Relaxed structures from a DFT study of one Na atom on free-standing monolayer 1H-WS2 with two neighbouring S vacancies in the upper face

They can include metastable forms and reference structures, such as a clean host or a free molecule. Learned potentials proposed many of the starting structures, and made any amorphous part.

A slab (NaS52W27, net moment 1 μB), relaxed in r2SCAN+rVV10:
80
Lattice="14.2655 8.2362 0 -14.2655 8.2362 0 0 0 17" pbc="T T F"
S -0.821 1.374 6.295
S 0.771 15.096 6.304
S -2.398 4.135 6.437
S 0.8 4.109 6.443
S -10.296 6.868 6.444
S 11.903 6.881 6.406
S -11.853 9.592 6.397
S 10.267 9.608 6.439
S -5.559 4.12 6.509
S 3.969 4.101 6.533
S -7.133 6.873 6.524
S -3.97 6.875 6.526
S -0.795 6.873 6.507
S 2.381 6.85 6.528
S 5.547 6.851 6.55
S 8.719 6.859 6.524
S -8.716 9.618 6.533
S -2.376 9.621 6.534
S 0.788 9.605 6.523
S 3.956 9.597 6.53
S 7.125 9.598 6.526
S 2.354 12.346 6.462
S 5.552 12.342 6.503
S -3.949 12.365 6.532
S -0.775 12.358 6.473
S -5.546 9.62 6.551
S -7.13 12.352 6.553
W -2.362 2.242 7.915
W 0.765 2.163 7.885
W -11.978 7.741 7.918
W 13.525 7.826 7.859
W -0.801 4.994 8.015
W 10.36 7.801 8.027
W -2.321 13.324 8.042
W 3.934 13.282 8.023
W 0.793 13.37 7.967
W -7.143 5.034 8.075
W -3.961 5.019 8.06
W 2.364 4.996 8.066
W 5.542 5.019 8.111
W 8.738 5.043 8.1
W -8.746 7.777 8.068
W -5.552 7.778 8.1
W -2.374 7.778 8.086
W 0.79 7.768 8.082
W 3.955 7.77 8.102
W 7.144 7.778 8.098
W -10.344 10.488 8.071
W -7.14 10.523 8.112
W -3.948 10.541 8.104
W -0.779 10.548 8.08
W 2.364 10.539 8.073
W 5.542 10.524 8.085
W 8.729 10.521 8.064
S 0.736 3.958 9.538
S -2.339 4.019 9.563
S -5.544 4.113 9.629
S 3.923 4.076 9.648
S -3.953 6.841 9.645
S -0.791 6.811 9.619
S 2.357 6.826 9.647
S -10.433 6.87 9.56
S -7.165 6.86 9.644
S 8.784 6.891 9.633
S 12.089 6.993 9.557
S -12.076 9.468 9.564
S -8.763 9.589 9.65
S 0.792 9.616 9.643
S 3.947 9.624 9.649
S 7.148 9.617 9.646
S 10.405 9.606 9.583
S -3.9 12.404 9.639
S 2.328 12.447 9.579
S 5.51 12.375 9.62
S -0.727 12.463 9.593
S 5.55 6.861 9.665
S -5.54 9.612 9.667
S -2.356 9.622 9.653
S -7.122 12.358 9.67
Na -0.797 1.577 10.705

A slab (NaS52W27, net moment 1 μB), relaxed in r2SCAN+rVV10:
80
Lattice="14.2655 8.2362 0 -14.2655 8.2362 0 0 0 17" pbc="T T F"
S -0.805 1.375 6.304
S 0.779 15.103 6.295
S 2.383 1.433 6.393
S 0.799 4.14 6.444
S -10.302 6.895 6.438
S 11.905 6.888 6.401
S -0.807 12.349 6.442
S 2.374 12.356 6.442
S -5.553 4.137 6.521
S -2.396 4.12 6.462
S 3.97 4.137 6.531
S 7.131 4.143 6.549
S -7.14 6.893 6.526
S -3.974 6.884 6.529
S -0.801 6.893 6.504
S 2.383 6.88 6.524
S 5.554 6.882 6.55
S 8.729 6.891 6.529
S -8.727 9.645 6.529
S -5.558 9.635 6.547
S -2.389 9.629 6.526
S 0.788 9.621 6.512
S 3.964 9.621 6.527
S 7.141 9.626 6.533
S 10.313 9.643 6.471
S -3.968 12.378 6.521
S 5.553 12.368 6.506
W 0.722 2.243 7.914
W -11.998 7.836 7.879
W 13.527 7.813 7.858
W 0.754 13.341 7.921
W -2.293 2.253 7.965
W -0.796 5.021 8.023
W 10.374 7.82 8.04
W -2.333 13.329 8.027
W 3.924 13.305 8.015
W 3.913 2.292 8.068
W -3.957 5.034 8.072
W 2.362 5.03 8.067
W 5.542 5.05 8.11
W -7.143 5.057 8.08
W 8.734 5.066 8.097
W -8.754 7.807 8.063
W -5.558 7.796 8.101
W -2.38 7.795 8.085
W 0.787 7.791 8.077
W 3.958 7.798 8.1
W 7.151 7.804 8.102
W -7.147 10.547 8.108
W 5.547 10.549 8.086
W 8.743 10.544 8.079
W -3.958 10.555 8.096
W -0.79 10.558 8.066
W 2.363 10.557 8.062
S -10.464 6.916 9.537
S 2.169 1.299 9.561
S -2.324 4.045 9.578
S 0.735 4.017 9.557
S -5.542 4.135 9.641
S 3.923 4.11 9.647
S -0.794 6.84 9.621
S -7.174 6.886 9.644
S -3.957 6.862 9.648
S 2.357 6.858 9.644
S 8.788 6.912 9.637
S 12.091 6.991 9.558
S -8.772 9.617 9.645
S -2.364 9.639 9.646
S 0.788 9.637 9.631
S 10.426 9.629 9.592
S 3.946 9.651 9.645
S -3.91 12.418 9.632
S 5.502 12.404 9.618
S -0.749 12.469 9.585
S 2.308 12.465 9.563
S 7.14 4.146 9.667
S 5.552 6.889 9.665
S -5.549 9.633 9.663
S 7.153 9.642 9.652
Na 0.974 15.061 10.706

A slab (NaS52W27, net moment 1 μB), relaxed in r2SCAN+rVV10:
80
Lattice="14.2655 8.2362 0 -14.2655 8.2362 0 0 0 17" pbc="T T F"
Na 13.443 7.764 5.816
S -0.802 1.373 7.839
S 0.787 15.092 7.838
S 2.408 1.392 7.906
S 11.888 6.865 7.934
S -5.555 4.119 8.041
S -2.396 4.105 7.983
S 0.807 4.123 7.96
S 3.973 4.118 8.044
S -10.294 6.876 7.96
S -7.132 6.869 8.045
S -0.798 6.869 8.029
S 2.382 6.863 8.045
S 8.713 6.865 8.043
S -8.714 9.621 8.044
S 0.788 9.604 8.04
S 10.296 9.624 7.985
S -0.785 12.341 7.983
S 2.357 12.347 7.981
S 5.548 12.35 8.029
S -3.966 12.352 8.043
S 7.133 4.12 8.066
S -3.969 6.864 8.051
S 5.547 6.862 8.067
S -5.551 9.611 8.067
S -2.382 9.609 8.051
S 3.959 9.605 8.051
S 7.13 9.607 8.051
W 0.764 2.21 9.416
W -11.974 7.797 9.415
W 13.499 7.794 9.399
W -2.319 2.223 9.48
W -0.794 4.992 9.543
W 3.924 13.291 9.543
W 0.764 13.353 9.478
W 3.924 2.267 9.578
W -7.143 5.036 9.601
W -3.956 5.013 9.591
W 2.365 5.009 9.582
W 5.542 5.028 9.625
W 8.733 5.043 9.614
W -8.746 7.782 9.582
W -5.553 7.774 9.621
W -2.376 7.772 9.608
W 0.789 7.77 9.601
W 3.955 7.779 9.621
W 7.143 7.783 9.619
W 10.351 7.799 9.554
W -7.142 10.524 9.625
W -3.955 10.533 9.618
W -0.786 10.541 9.593
W 2.362 10.542 9.59
W 5.542 10.531 9.608
W 8.735 10.523 9.594
W -2.337 13.303 9.553
S 2.192 1.268 11.073
S -2.326 4.013 11.095
S 0.746 3.978 11.067
S -0.79 6.811 11.142
S -10.45 6.896 11.066
S 12.067 6.968 11.079
S 10.413 9.602 11.113
S 5.502 12.385 11.142
S -0.745 12.454 11.112
S 2.31 12.453 11.094
S -5.542 4.112 11.16
S 3.925 4.084 11.161
S 7.14 4.124 11.184
S -3.953 6.839 11.17
S 2.358 6.834 11.166
S -7.17 6.864 11.166
S 5.548 6.866 11.184
S 8.777 6.889 11.155
S -8.768 9.596 11.161
S -5.546 9.61 11.184
S -2.361 9.618 11.17
S 0.788 9.619 11.159
S 3.944 9.632 11.17
S 7.148 9.621 11.171
S -3.912 12.395 11.155

A slab (NaS52W27, net moment 1 μB), relaxed in r2SCAN+rVV10:
80
Lattice="14.2655 8.2362 0 -14.2655 8.2362 0 0 0 17" pbc="T T F"
Na 0.841 0.485 5.819
S -0.815 1.363 7.829
S 0.77 15.089 7.832
S 2.413 1.391 7.917
S 11.897 6.87 7.918
S -5.555 4.118 8.036
S -2.398 4.109 7.975
S 0.803 4.119 7.957
S 3.977 4.12 8.041
S -10.295 6.872 7.957
S -7.131 6.87 8.042
S -3.968 6.867 8.046
S -0.797 6.87 8.025
S 2.383 6.862 8.042
S 8.719 6.865 8.04
S -8.708 9.62 8.041
S -2.379 9.613 8.049
S 0.788 9.604 8.038
S 3.961 9.603 8.047
S 7.133 9.605 8.048
S 10.292 9.621 7.979
S -0.785 12.343 7.982
S 2.357 12.344 7.978
S 5.551 12.346 8.025
S -3.96 12.357 8.041
S 7.137 4.121 8.063
S 5.551 6.862 8.064
S -5.546 9.614 8.064
W 0.754 2.204 9.416
W -11.974 7.781 9.418
W 13.49 7.793 9.39
W -2.323 2.225 9.47
W -0.796 4.992 9.538
W 10.359 7.796 9.549
W 3.927 13.287 9.538
W 0.769 13.354 9.475
W 3.933 2.27 9.575
W -7.142 5.036 9.597
W -3.957 5.015 9.585
W 2.366 5.006 9.578
W 5.545 5.028 9.621
W 8.736 5.044 9.611
W -8.746 7.782 9.578
W -5.552 7.776 9.617
W -2.375 7.774 9.605
W 0.789 7.77 9.598
W 3.957 7.777 9.618
W 7.147 7.782 9.616
W -7.138 10.525 9.622
W -3.952 10.536 9.616
W -0.784 10.543 9.593
W 2.364 10.539 9.587
W 5.544 10.528 9.604
W 8.737 10.522 9.591
W -2.334 13.313 9.551
S -2.329 4.013 11.089
S 0.743 3.975 11.062
S -0.791 6.811 11.139
S -10.447 6.89 11.065
S 12.069 6.971 11.079
S -12.071 9.5 11.066
S 10.417 9.603 11.108
S 5.504 12.382 11.138
S -0.74 12.459 11.109
S 2.313 12.45 11.091
S -5.541 4.113 11.155
S 3.927 4.084 11.158
S 7.143 4.124 11.181
S -3.953 6.84 11.166
S 2.359 6.831 11.162
S -7.169 6.864 11.161
S 5.552 6.866 11.181
S 8.782 6.89 11.151
S -8.764 9.595 11.158
S -5.543 9.612 11.181
S -2.359 9.62 11.169
S 0.791 9.618 11.157
S 3.947 9.629 11.167
S 7.151 9.62 11.168
S -3.908 12.399 11.152

A slab (NaS52W27, net moment 1 μB), relaxed in r2SCAN+rVV10:
80
Lattice="14.2655 8.2362 0 -14.2655 8.2362 0 0 0 17" pbc="T T F"
Na -13.42 8.722 5.819
S -0.856 1.387 7.793
S 0.772 15.04 7.798
S 0.797 4.111 7.947
S -2.417 4.154 7.928
S -10.302 6.867 7.947
S 11.925 6.885 7.924
S -11.902 9.596 7.946
S 2.386 12.303 7.934
S -5.562 4.124 8.009
S 2.386 6.843 8.031
S -7.143 6.879 8.03
S -3.983 6.888 8.025
S -0.801 6.886 7.998
S 8.736 6.864 8.033
S -2.388 9.62 8.029
S 0.791 9.593 8.013
S 3.972 9.577 8.027
S 7.135 9.59 8.027
S 10.278 9.621 7.95
S -0.788 12.33 7.958
S 5.564 12.332 7.997
S -3.949 12.369 8.035
S 3.965 4.094 8.051
S 5.557 6.841 8.059
S -8.734 9.62 8.051
S -5.559 9.628 8.059
S -7.13 12.354 8.069
W 13.592 7.851 9.348
W 0.658 2.218 9.431
W -2.336 2.306 9.422
W -12.003 7.681 9.435
W 0.836 13.306 9.433
W -0.808 5.011 9.51
W 10.378 7.816 9.531
W -2.305 13.317 9.535
W 3.941 13.264 9.511
W -7.143 5.034 9.575
W -3.966 5.034 9.558
W 2.354 4.995 9.577
W 5.539 5.015 9.625
W 8.746 5.048 9.61
W -8.759 7.775 9.577
W -5.561 7.785 9.605
W -2.382 7.784 9.583
W 0.789 7.766 9.577
W 3.961 7.761 9.605
W 7.156 7.775 9.605
W -10.363 10.486 9.589
W -7.15 10.523 9.625
W -3.951 10.544 9.606
W -0.779 10.535 9.568
W 2.377 10.52 9.562
W 5.551 10.515 9.582
W 8.732 10.527 9.563
S 12.134 7.007 11.026
S -12.15 9.45 11.041
S 0.708 3.992 11.062
S -5.542 4.117 11.13
S -2.339 4.05 11.07
S -10.444 6.846 11.068
S -3.959 6.85 11.146
S -0.797 6.821 11.116
S 2.355 6.827 11.149
S -7.171 6.859 11.148
S 8.805 6.901 11.139
S 0.795 9.611 11.135
S 3.955 9.616 11.147
S 7.158 9.617 11.149
S 10.428 9.636 11.071
S -3.885 12.41 11.141
S 2.344 12.421 11.074
S 5.514 12.367 11.116
S -0.704 12.45 11.075
S 3.91 4.07 11.163
S 7.147 4.125 11.181
S 5.557 6.859 11.174
S -8.783 9.585 11.163
S -5.544 9.617 11.175
S -2.356 9.624 11.151

A slab (NaS52W27, net moment 1 μB), relaxed in r2SCAN+rVV10:
80
Lattice="14.2655 8.2362 0 -14.2655 8.2362 0 0 0 17" pbc="T T F"
S -0.805 1.36 5.842
S 0.772 15.099 5.846
S 11.906 6.877 5.94
S -11.862 9.612 5.937
S -2.394 4.108 5.998
S 0.796 4.114 5.99
S -10.3 6.869 5.979
S -0.801 6.873 6.047
S 10.302 9.621 5.998
S 5.552 12.346 6.042
S -0.78 12.354 6.004
S 2.354 12.35 5.999
S -5.552 4.118 6.054
S 3.974 4.113 6.074
S 7.137 4.121 6.086
S -7.134 6.87 6.061
S -3.969 6.869 6.067
S 2.38 6.861 6.064
S 5.553 6.861 6.085
S 8.724 6.866 6.059
S -8.719 9.619 6.068
S -5.551 9.618 6.086
S -2.38 9.619 6.069
S 0.787 9.608 6.059
S 3.96 9.604 6.067
S 7.137 9.606 6.065
S -3.957 12.362 6.061
W 0.751 2.184 7.436
W -11.983 7.77 7.442
W 13.507 7.804 7.411
W -2.316 2.223 7.493
W 0.773 13.366 7.5
W -7.141 5.034 7.615
W -3.957 5.016 7.606
W -0.807 5.001 7.565
W 2.362 5.012 7.6
W 5.555 5.033 7.647
W 8.739 5.046 7.633
W -8.748 7.778 7.601
W -5.554 7.777 7.637
W -2.378 7.78 7.626
W 0.787 7.774 7.62
W 3.958 7.778 7.639
W 7.151 7.784 7.635
W 10.364 7.799 7.57
W -10.342 10.494 7.603
W -7.142 10.526 7.647
W -3.953 10.541 7.637
W -0.784 10.549 7.614
W 2.364 10.543 7.608
W 5.547 10.528 7.622
W 8.741 10.523 7.609
W -2.33 13.318 7.573
W 3.929 13.283 7.56
S -2.337 4.016 9.112
S 0.731 3.974 9.079
S -10.444 6.88 9.087
S 12.075 6.976 9.097
S -12.088 9.474 9.101
S 10.418 9.602 9.129
S -0.739 12.463 9.131
S 2.317 12.45 9.114
S -5.541 4.113 9.174
S 3.936 4.092 9.175
S -3.956 6.843 9.186
S -0.796 6.822 9.162
S 2.357 6.838 9.183
S -7.168 6.861 9.181
S 5.557 6.874 9.201
S 8.786 6.893 9.171
S -8.764 9.589 9.184
S -5.543 9.613 9.201
S -2.36 9.626 9.189
S 0.79 9.623 9.178
S 3.949 9.632 9.185
S 7.155 9.622 9.186
S -7.115 12.362 9.204
S -3.905 12.402 9.173
S 5.508 12.379 9.158
Na 2.336 3.055 11.157

A slab (NaS52W27, net moment 1 μB), relaxed in r2SCAN+rVV10:
80
Lattice="14.2655 8.2362 0 -14.2655 8.2362 0 0 0 17" pbc="T T F"
S -0.804 1.359 5.848
S 0.774 15.097 5.848
S 2.396 1.385 5.944
S 11.908 6.876 5.945
S -2.392 4.103 6.005
S 0.797 4.117 5.987
S -10.303 6.869 5.987
S 10.307 9.621 6.008
S 2.357 12.349 6.005
S -0.781 12.352 6.007
S -5.551 4.115 6.062
S 3.969 4.114 6.081
S 7.137 4.121 6.093
S -7.135 6.866 6.069
S -3.97 6.866 6.073
S -0.8 6.872 6.052
S 2.379 6.862 6.069
S 5.553 6.859 6.092
S 8.726 6.865 6.067
S -8.719 9.618 6.081
S -5.549 9.616 6.092
S -2.38 9.617 6.073
S 0.788 9.609 6.062
S 3.962 9.603 6.073
S 7.139 9.604 6.074
S 5.55 12.345 6.052
S -3.958 12.361 6.067
W 0.742 2.203 7.445
W -11.988 7.78 7.445
W 13.51 7.8 7.414
W -2.308 2.222 7.503
W 0.769 13.363 7.503
W 3.915 2.261 7.61
W -7.14 5.031 7.623
W -3.955 5.014 7.613
W -0.799 4.997 7.569
W 2.353 5.011 7.608
W 8.739 5.046 7.641
W -8.75 7.77 7.608
W -5.554 7.775 7.644
W -2.377 7.778 7.63
W 0.786 7.775 7.624
W 3.957 7.777 7.644
W 7.152 7.782 7.643
W 10.368 7.797 7.577
W -3.951 10.539 7.642
W -0.784 10.548 7.618
W 2.364 10.541 7.613
W 5.547 10.526 7.631
W 8.743 10.52 7.618
W -2.33 13.317 7.577
W 3.927 13.283 7.569
W 5.551 5.03 7.654
W -7.135 10.53 7.653
S 2.155 1.246 9.107
S -2.329 4.016 9.119
S 0.735 3.98 9.094
S -10.453 6.885 9.094
S 12.079 6.974 9.102
S 10.422 9.601 9.136
S 2.312 12.448 9.119
S -0.74 12.462 9.136
S -5.538 4.11 9.182
S 3.921 4.101 9.184
S 7.149 4.128 9.213
S -3.953 6.841 9.191
S -0.794 6.819 9.166
S 2.354 6.84 9.188
S -7.166 6.856 9.188
S 5.555 6.872 9.208
S 8.788 6.893 9.179
S -8.754 9.583 9.184
S -5.538 9.611 9.207
S -2.358 9.624 9.193
S 0.789 9.622 9.182
S 3.947 9.63 9.192
S 7.156 9.62 9.194
S -3.903 12.401 9.178
S 5.508 12.377 9.166
Na 3.736 2.157 11.152

A slab (NaS52W27, net moment 1 μB), relaxed in r2SCAN+rVV10:
80
Lattice="14.2655 8.2362 0 -14.2655 8.2362 0 0 0 17" pbc="T T F"
S -0.826 1.374 6.148
S 0.775 15.073 6.149
S 2.356 1.362 6.309
S -2.384 4.137 6.315
S 0.818 4.129 6.306
S 3.988 4.147 6.347
S -10.281 6.882 6.306
S 11.908 6.877 6.294
S -8.681 9.619 6.347
S 10.307 9.631 6.327
S -0.772 12.349 6.328
S 2.39 12.342 6.315
S -5.537 4.134 6.39
S 7.157 4.134 6.41
S -7.122 6.883 6.399
S -3.953 6.885 6.401
S -0.778 6.881 6.382
S 2.399 6.865 6.399
S 5.574 6.873 6.412
S 8.743 6.877 6.394
S -5.528 9.629 6.412
S -2.362 9.622 6.402
S 0.81 9.613 6.39
S 3.984 9.608 6.401
S 7.151 9.618 6.401
S -3.94 12.371 6.394
S 5.569 12.36 6.382
W 13.618 7.865 7.725
W 0.665 2.195 7.767
W -2.3 2.289 7.814
W 3.97 2.294 7.843
W -12.032 7.717 7.766
W 0.831 13.338 7.815
W -3.937 5.035 7.942
W -0.768 5.005 7.899
W 2.384 4.996 7.926
W -8.748 7.805 7.926
W 10.373 7.816 7.904
W -0.763 10.55 7.943
W 2.39 10.547 7.942
W 8.753 10.539 7.943
W -2.311 13.315 7.905
W 3.949 13.307 7.899
W -7.125 5.048 7.95
W 5.559 5.034 7.962
W 8.755 5.056 7.962
W -5.539 7.794 7.969
W -2.358 7.786 7.961
W 0.808 7.78 7.951
W 3.979 7.781 7.969
W 7.167 7.791 7.968
W -7.128 10.536 7.962
W -3.936 10.549 7.969
W 5.563 10.54 7.96
S -2.307 4.05 9.448
S 0.775 3.957 9.419
S -10.451 6.931 9.419
S 12.094 6.985 9.385
S 10.436 9.632 9.444
S -0.708 12.461 9.445
S 2.353 12.452 9.448
S 0.873 0.503 9.53
S -5.524 4.128 9.508
S 3.931 4.059 9.487
S 7.158 4.134 9.523
S -0.77 6.824 9.496
S 2.379 6.831 9.506
S -7.161 6.883 9.506
S -3.941 6.86 9.52
S 5.57 6.867 9.529
S 8.801 6.902 9.505
S -8.787 9.612 9.488
S -5.535 9.629 9.53
S -2.342 9.632 9.52
S 0.812 9.626 9.508
S 3.969 9.631 9.52
S 7.169 9.63 9.519
S -3.889 12.409 9.505
S 5.524 12.396 9.496
Na 2.917 1.695 10.852

A slab (NaS52W27, net moment 1 μB), relaxed in r2SCAN+rVV10:
80
Lattice="14.2655 8.2362 0 -14.2655 8.2362 0 0 0 17" pbc="T T F"
Na 0.812 2.435 5.809
S -0.806 1.423 7.803
S 2.429 1.423 7.803
S 0.811 15.151 7.944
S -5.541 4.134 8.045
S -2.382 4.145 7.98
S 0.812 4.145 7.96
S 4.005 4.145 7.98
S -10.283 6.853 7.955
S -7.107 6.871 8.038
S 8.73 6.871 8.038
S -8.672 9.636 7.965
S 10.295 9.636 7.965
S -7.101 12.37 8.045
S -0.773 12.354 8.009
S 2.396 12.354 8.009
S -2.359 15.089 7.955
S -3.943 6.882 8.058
S -0.773 6.875 8.056
S 2.397 6.875 8.056
S 5.566 6.882 8.058
S -5.515 9.624 8.058
S -2.352 9.618 8.073
S 0.812 9.616 8.072
S 3.975 9.618 8.073
S 7.138 9.624 8.058
S -3.93 12.364 8.057
S 5.553 12.364 8.057
W 0.812 2.122 9.379
W -11.893 7.954 9.413
W 13.516 7.954 9.413
W -2.33 2.259 9.462
W -8.742 7.802 9.547
W 10.365 7.802 9.547
W -10.312 10.495 9.462
W 0.812 13.311 9.513
W -3.943 5.031 9.597
W -0.779 4.989 9.562
W 2.402 4.989 9.562
W 5.566 5.031 9.597
W -7.126 5.05 9.607
W 8.749 5.05 9.607
W -5.537 7.791 9.617
W -2.353 7.779 9.628
W 0.812 7.77 9.623
W 3.976 7.779 9.628
W 7.16 7.791 9.617
W -7.125 10.534 9.596
W -3.936 10.541 9.629
W 5.559 10.541 9.629
W 8.749 10.534 9.596
W -0.767 10.553 9.623
W 2.391 10.553 9.623
W -2.317 13.31 9.585
W 3.94 13.31 9.585
S 0.812 3.894 11.033
S -2.317 4.024 11.099
S 3.941 4.024 11.099
S -7.168 6.897 11.149
S 8.791 6.897 11.149
S -10.421 6.989 11.065
S 12.045 6.989 11.065
S -8.798 9.611 11.1
S 10.421 9.611 11.1
S -0.726 12.452 11.147
S 2.349 12.452 11.147
S -5.527 4.125 11.163
S -0.766 6.805 11.164
S 2.389 6.805 11.164
S -3.947 6.855 11.178
S 5.57 6.855 11.178
S -13.454 8.585 11.165
S -5.546 9.624 11.178
S -2.348 9.625 11.191
S 0.812 9.618 11.184
S 3.971 9.625 11.191
S 7.169 9.624 11.178
S -7.115 12.362 11.163
S -3.909 12.401 11.166
S 5.532 12.401 11.166

A slab (NaS52W27, net moment 1 μB), relaxed in r2SCAN+rVV10:
80
Lattice="14.2655 8.2362 0 -14.2655 8.2362 0 0 0 17" pbc="T T F"
Na 0.823 2.328 5.843
S -0.825 1.353 7.802
S 0.772 15.098 7.798
S -2.398 4.116 7.942
S 0.803 4.123 7.943
S -10.287 6.865 7.931
S 11.902 6.873 7.897
S -11.845 9.602 7.892
S 10.287 9.619 7.948
S -5.555 4.12 8.007
S 3.98 4.114 8.015
S -7.128 6.871 8.016
S -3.966 6.874 8.019
S -0.796 6.876 8
S 2.386 6.865 8.018
S 5.554 6.862 8.039
S 8.724 6.865 8.015
S -8.706 9.619 8.018
S -5.543 9.618 8.04
S -2.375 9.621 8.025
S 0.791 9.608 8.015
S 3.962 9.605 8.023
S 7.133 9.604 8.021
S 2.357 12.349 7.956
S 5.555 12.344 7.999
S -7.124 12.357 8.039
S -3.953 12.361 8.018
S -0.775 12.354 7.963
W -2.335 2.233 9.435
W 0.76 2.174 9.39
W -11.967 7.758 9.394
W 13.507 7.799 9.364
W -0.804 4.996 9.511
W 10.363 7.801 9.523
W -2.327 13.317 9.529
W 3.935 13.285 9.515
W 0.783 13.371 9.456
W -7.139 5.036 9.57
W -3.956 5.019 9.554
W 2.375 5.007 9.552
W 5.548 5.027 9.595
W 8.74 5.046 9.588
W -8.743 7.78 9.555
W -5.549 7.779 9.591
W -2.373 7.779 9.579
W 0.792 7.771 9.573
W 3.96 7.777 9.593
W 7.15 7.782 9.59
W -10.333 10.501 9.552
W -7.135 10.526 9.598
W -3.948 10.54 9.593
W -0.779 10.548 9.571
W 2.367 10.542 9.565
W 5.548 10.528 9.579
W 8.737 10.523 9.563
S 0.744 3.965 11.024
S -10.437 6.881 11.046
S -12.07 9.482 11.043
S -2.333 4.016 11.06
S -5.537 4.115 11.127
S 3.929 4.082 11.134
S -3.95 6.841 11.139
S -0.79 6.812 11.113
S 2.362 6.83 11.137
S -7.164 6.864 11.136
S 8.786 6.892 11.126
S 12.078 6.977 11.052
S -8.762 9.594 11.135
S -2.355 9.624 11.145
S 0.794 9.619 11.134
S 3.951 9.629 11.143
S 7.154 9.62 11.142
S 10.417 9.606 11.081
S -3.903 12.402 11.129
S 5.512 12.38 11.114
S -0.732 12.464 11.086
S 2.322 12.452 11.07
S 7.145 4.126 11.157
S 5.555 6.865 11.155
S -5.54 9.614 11.157
